Relaxed crystal structures

Cs2NaGaBr6 (Fm-3m), relaxed in r2SCAN+rVV10:
{"group": "Fm-3m", "cell": {"a": 10.828}, "sites": [["Cs", "8c", 0.25, 0.25, 0.25], ["Na", "4a", 0, 0, 0], ["Ga", "4b", 0.5, 0.5, 0.5], ["Br", "24e", 0.2651, 0, 0]]}

NaHg2TaBr6 (Fm-3m), relaxed in r2SCAN+rVV10:
{"group": "Fm-3m", "cell": {"a": 10.788}, "sites": [["Hg", "8c", 0.25, 0.25, 0.25], ["Na", "4a", 0, 0, 0], ["Ta", "4b", 0.5, 0.5, 0.5], ["Br", "24e", 0.2676, 0, 0]]}

Rb2NaAcCl6 (Fm-3m), relaxed in r2SCAN+rVV10:
{"group": "Fm-3m", "cell": {"a": 10.99}, "sites": [["Rb", "8c", 0.25, 0.25, 0.25], ["Na", "4a", 0, 0, 0], ["Ac", "4b", 0.5, 0.5, 0.5], ["Cl", "24e", 0.2425, 0, 0]]}

Cs2NaMoBr6 (Fm-3m), relaxed in r2SCAN+rVV10:
{"group": "Fm-3m", "cell": {"a": 10.902}, "sites": [["Cs", "8c", 0.25, 0.25, 0.25], ["Na", "4a", 0, 0, 0], ["Mo", "4b", 0.5, 0.5, 0.5], ["Br", "24e", 0.2615, 0, 0]]}

RbNaBa2Cl6 (Fm-3m), relaxed in PBEsol:
{"group": "Fm-3m", "cell": {"a": 10.7}, "sites": [["Ba", "8c", 0.25, 0.25, 0.25], ["Na", "4a", 0, 0, 0], ["Rb", "4b", 0.5, 0.5, 0.5], ["Cl", "24e", 0.2355, 0, 0]]}
